Relaxed structures from a DFT study of CH3NH adsorbed on Ru(10-15)

They can include metastable forms and reference structures, such as a clean host or a free molecule. Learned potentials proposed many of the starting structures, and made any amorphous part.

A slab (CH4NRu80), relaxed in rev-vdW-DF2 with the first 40 atoms held:
86
Lattice="12.5651 0 0 -1.1695 10.7792 0 0 0 25" pbc="T T F"
Ru 6.883 0.747 6
Ru 6.591 3.442 6
Ru 6.299 6.136 6
Ru 6.006 8.831 6
Ru 0.308 0.034 6.134
Ru 0.016 2.728 6.134
Ru -0.276 5.423 6.134
Ru -0.569 8.118 6.134
Ru 4.544 1.856 6.803
Ru 4.252 4.551 6.803
Ru 3.96 7.246 6.803
Ru 3.667 9.941 6.803
Ru 10.535 1.143 6.937
Ru 10.242 3.838 6.937
Ru 9.95 6.533 6.937
Ru 9.657 9.227 6.937
Ru 2.498 0.271 7.607
Ru 2.205 2.966 7.607
Ru 1.913 5.661 7.607
Ru 1.621 8.355 7.607
Ru 8.196 2.252 7.741
Ru 7.903 4.947 7.741
Ru 7.611 7.642 7.741
Ru 7.318 10.337 7.741
Ru 0.159 1.381 8.411
Ru -0.134 4.075 8.411
Ru -0.426 6.77 8.411
Ru -0.718 9.465 8.411
Ru 6.149 0.667 8.544
Ru 5.857 3.362 8.544
Ru 5.564 6.057 8.544
Ru 5.272 8.752 8.544
Ru 10.385 2.49 9.214
Ru 10.092 5.185 9.214
Ru 9.8 7.88 9.214
Ru 9.508 10.574 9.214
Ru 3.81 1.777 9.348
Ru 3.518 4.471 9.348
Ru 3.225 7.166 9.348
Ru 2.933 9.861 9.348
Ru 8.347 0.908 10.008
Ru 8.056 3.601 10.01
Ru 7.763 6.294 10.009
Ru 7.47 8.991 10.011
Ru 1.765 0.193 10.11
Ru 1.475 2.886 10.111
Ru 1.181 5.579 10.11
Ru 0.889 8.276 10.111
Ru 6.004 2.011 10.791
Ru 5.711 4.715 10.79
Ru 5.413 7.399 10.8
Ru 5.12 10.104 10.8
Ru 11.969 1.301 10.935
Ru 11.675 3.994 10.935
Ru 11.386 6.687 10.932
Ru 11.089 9.383 10.933
Ru 3.053 8.511 11.61
Ru 3.928 0.42 11.651
Ru 9.629 2.408 11.74
Ru 3.634 3.121 11.654
Ru 9.337 5.103 11.741
Ru 3.342 5.822 11.651
Ru 9.037 7.796 11.745
Ru 8.744 10.494 11.746
Ru 1.576 1.537 12.324
Ru 1.286 4.224 12.324
Ru 0.996 6.924 12.317
Ru 0.699 9.617 12.316
Ru 7.545 0.811 12.478
Ru 7.256 3.515 12.467
Ru 6.957 6.218 12.479
Ru 6.715 8.908 12.452
Ru 11.893 2.655 13.081
Ru 11.6 5.353 13.079
Ru 11.304 8.041 13.078
Ru 11.012 10.736 13.078
Ru 5.324 1.929 13.223
Ru 5.03 4.648 13.223
Ru 4.734 7.264 13.291
Ru 4.427 10.091 13.291
N 4.46 8.665 14.802
H 2.369 8.444 15.037
H 5.305 8.762 15.375
C 3.266 8.534 15.665
H 3.343 7.638 16.3
H 3.155 9.42 16.31

A slab (CH4NRu80), relaxed in rev-vdW-DF2 with the first 40 atoms held:
86
Lattice="12.5651 0 0 -1.1695 10.7792 0 0 0 25" pbc="T T F"
Ru 6.883 0.747 6
Ru 6.591 3.442 6
Ru 6.299 6.136 6
Ru 6.006 8.831 6
Ru 0.308 0.034 6.134
Ru 0.016 2.728 6.134
Ru -0.276 5.423 6.134
Ru -0.569 8.118 6.134
Ru 4.544 1.856 6.803
Ru 4.252 4.551 6.803
Ru 3.96 7.246 6.803
Ru 3.667 9.941 6.803
Ru 10.535 1.143 6.937
Ru 10.242 3.838 6.937
Ru 9.95 6.533 6.937
Ru 9.657 9.227 6.937
Ru 2.498 0.271 7.607
Ru 2.205 2.966 7.607
Ru 1.913 5.661 7.607
Ru 1.621 8.355 7.607
Ru 8.196 2.252 7.741
Ru 7.903 4.947 7.741
Ru 7.611 7.642 7.741
Ru 7.318 10.337 7.741
Ru 0.159 1.381 8.411
Ru -0.134 4.075 8.411
Ru -0.426 6.77 8.411
Ru -0.718 9.465 8.411
Ru 6.149 0.667 8.544
Ru 5.857 3.362 8.544
Ru 5.564 6.057 8.544
Ru 5.272 8.752 8.544
Ru 10.385 2.49 9.214
Ru 10.092 5.185 9.214
Ru 9.8 7.88 9.214
Ru 9.508 10.574 9.214
Ru 3.81 1.777 9.348
Ru 3.518 4.471 9.348
Ru 3.225 7.166 9.348
Ru 2.933 9.861 9.348
Ru 8.348 0.908 10.008
Ru 8.056 3.601 10.011
Ru 7.763 6.294 10.008
Ru 7.475 8.991 10.012
Ru 1.765 0.196 10.111
Ru 1.473 2.882 10.118
Ru 1.18 5.584 10.118
Ru 0.889 8.27 10.112
Ru 6.004 2.016 10.793
Ru 5.708 4.711 10.797
Ru 5.419 7.404 10.795
Ru 5.122 10.099 10.797
Ru 11.964 1.306 10.934
Ru 11.672 3.993 10.934
Ru 11.38 6.681 10.934
Ru 11.104 9.385 10.941
Ru 3.926 0.428 11.649
Ru 3.631 3.121 11.645
Ru 3.339 5.815 11.647
Ru 3.05 8.508 11.647
Ru 9.63 2.403 11.741
Ru 9.337 5.108 11.741
Ru 9.053 7.796 11.724
Ru 8.76 10.495 11.724
Ru 1.558 1.519 12.335
Ru 1.283 4.228 12.322
Ru 0.971 6.932 12.336
Ru 0.746 9.623 12.299
Ru 7.552 0.82 12.469
Ru 7.254 3.515 12.473
Ru 6.967 6.211 12.47
Ru 6.669 8.905 12.473
Ru 11.884 2.664 13.087
Ru 11.594 5.337 13.086
Ru 11.314 8.103 13.134
Ru 11.034 10.683 13.136
Ru 5.321 1.941 13.229
Ru 5.028 4.636 13.23
Ru 4.739 7.33 13.229
Ru 4.449 10.027 13.231
N 10.934 9.366 14.772
H 8.841 9.148 14.943
H -0.806 9.453 15.374
C 9.719 9.235 15.596
H 9.773 8.336 16.232
H 9.59 10.12 16.241

A slab (CH4NRu80), relaxed in rev-vdW-DF2 with the first 40 atoms held:
86
Lattice="12.5651 0 0 -1.1695 10.7792 0 0 0 25" pbc="T T F"
Ru 6.883 0.747 6
Ru 6.591 3.442 6
Ru 6.299 6.136 6
Ru 6.006 8.831 6
Ru 0.308 0.034 6.134
Ru 0.016 2.728 6.134
Ru -0.276 5.423 6.134
Ru -0.569 8.118 6.134
Ru 4.544 1.856 6.803
Ru 4.252 4.551 6.803
Ru 3.96 7.246 6.803
Ru 3.667 9.941 6.803
Ru 10.535 1.143 6.937
Ru 10.242 3.838 6.937
Ru 9.95 6.533 6.937
Ru 9.657 9.227 6.937
Ru 2.498 0.271 7.607
Ru 2.205 2.966 7.607
Ru 1.913 5.661 7.607
Ru 1.621 8.355 7.607
Ru 8.196 2.252 7.741
Ru 7.903 4.947 7.741
Ru 7.611 7.642 7.741
Ru 7.318 10.337 7.741
Ru 0.159 1.381 8.411
Ru -0.134 4.075 8.411
Ru -0.426 6.77 8.411
Ru -0.718 9.465 8.411
Ru 6.149 0.667 8.544
Ru 5.857 3.362 8.544
Ru 5.564 6.057 8.544
Ru 5.272 8.752 8.544
Ru 10.385 2.49 9.214
Ru 10.092 5.185 9.214
Ru 9.8 7.88 9.214
Ru 9.508 10.574 9.214
Ru 3.81 1.777 9.348
Ru 3.518 4.471 9.348
Ru 3.225 7.166 9.348
Ru 2.933 9.861 9.348
Ru 8.347 0.907 10.008
Ru 8.057 3.601 10.011
Ru 7.763 6.294 10.009
Ru 7.469 8.99 10.01
Ru 1.765 0.192 10.11
Ru 1.474 2.886 10.111
Ru 1.181 5.579 10.11
Ru 0.889 8.276 10.112
Ru 6.004 2.011 10.791
Ru 5.711 4.714 10.791
Ru 5.413 7.399 10.801
Ru 5.12 10.105 10.801
Ru 11.969 1.301 10.934
Ru 11.674 3.994 10.935
Ru 11.387 6.687 10.932
Ru 11.089 9.383 10.933
Ru 3.928 0.421 11.65
Ru 3.342 5.822 11.65
Ru 3.051 8.511 11.613
Ru 9.63 2.408 11.74
Ru 3.633 3.12 11.653
Ru 9.338 5.103 11.741
Ru 9.037 7.797 11.746
Ru 8.744 10.493 11.747
Ru 1.576 1.536 12.324
Ru 1.286 4.225 12.323
Ru 0.997 6.925 12.318
Ru 0.7 9.617 12.318
Ru 7.543 0.811 12.479
Ru 7.256 3.515 12.468
Ru 6.956 6.218 12.479
Ru 6.716 8.909 12.453
Ru 11.893 2.655 13.08
Ru 11.599 5.352 13.079
Ru 11.302 8.041 13.079
Ru 11.01 10.737 13.078
Ru 5.325 1.929 13.224
Ru 5.03 4.648 13.224
Ru 4.733 7.258 13.291
Ru 4.424 10.095 13.29
N 4.38 8.656 14.786
H 3.404 8.55 15.097
H 6.315 8.867 15.604
C 5.281 8.754 15.952
H 5.214 7.845 16.571
H 5.02 9.627 16.571

A slab (CH4NRu80), relaxed in rev-vdW-DF2 with the first 40 atoms held:
86
Lattice="12.5651 0 0 -1.1695 10.7792 0 0 0 25" pbc="T T F"
Ru 6.883 0.747 6
Ru 6.591 3.442 6
Ru 6.299 6.136 6
Ru 6.006 8.831 6
Ru 0.308 0.034 6.134
Ru 0.016 2.728 6.134
Ru -0.276 5.423 6.134
Ru -0.569 8.118 6.134
Ru 4.544 1.856 6.803
Ru 4.252 4.551 6.803
Ru 3.96 7.246 6.803
Ru 3.667 9.941 6.803
Ru 10.535 1.143 6.937
Ru 10.242 3.838 6.937
Ru 9.95 6.533 6.937
Ru 9.657 9.227 6.937
Ru 2.498 0.271 7.607
Ru 2.205 2.966 7.607
Ru 1.913 5.661 7.607
Ru 1.621 8.355 7.607
Ru 8.196 2.252 7.741
Ru 7.903 4.947 7.741
Ru 7.611 7.642 7.741
Ru 7.318 10.337 7.741
Ru 0.159 1.381 8.411
Ru -0.134 4.075 8.411
Ru -0.426 6.77 8.411
Ru -0.718 9.465 8.411
Ru 6.149 0.667 8.544
Ru 5.857 3.362 8.544
Ru 5.564 6.057 8.544
Ru 5.272 8.752 8.544
Ru 10.385 2.49 9.214
Ru 10.092 5.185 9.214
Ru 9.8 7.88 9.214
Ru 9.508 10.574 9.214
Ru 3.81 1.777 9.348
Ru 3.518 4.471 9.348
Ru 3.225 7.166 9.348
Ru 2.933 9.861 9.348
Ru 8.348 0.908 10.008
Ru 8.057 3.601 10.011
Ru 7.763 6.294 10.008
Ru 7.475 8.991 10.013
Ru 1.766 0.196 10.11
Ru 1.473 2.881 10.118
Ru 1.18 5.585 10.118
Ru 0.89 8.27 10.111
Ru 6.004 2.016 10.793
Ru 5.707 4.71 10.797
Ru 5.419 7.404 10.795
Ru 5.123 10.099 10.797
Ru 11.966 1.304 10.936
Ru 11.673 3.993 10.934
Ru 11.382 6.682 10.936
Ru 11.103 9.385 10.941
Ru 3.926 0.428 11.65
Ru 3.632 3.122 11.645
Ru 3.34 5.815 11.647
Ru 3.05 8.508 11.647
Ru 9.631 2.404 11.741
Ru 9.337 5.108 11.74
Ru 9.052 7.796 11.725
Ru 8.759 10.496 11.724
Ru 1.558 1.52 12.337
Ru 1.285 4.228 12.322
Ru 0.972 6.93 12.337
Ru 0.74 9.623 12.302
Ru 7.551 0.82 12.469
Ru 7.255 3.515 12.473
Ru 6.967 6.21 12.47
Ru 6.67 8.905 12.473
Ru 11.885 2.666 13.087
Ru 11.595 5.335 13.087
Ru 11.316 8.101 13.13
Ru 11.036 10.684 13.131
Ru 5.321 1.94 13.229
Ru 5.029 4.636 13.231
Ru 4.739 7.331 13.229
Ru 4.449 10.027 13.231
N 10.756 9.348 14.725
H 9.758 9.239 14.941
H 0.044 9.548 15.715
C -1.018 9.432 15.964
H 11.426 8.517 16.568
H 11.231 10.296 16.571
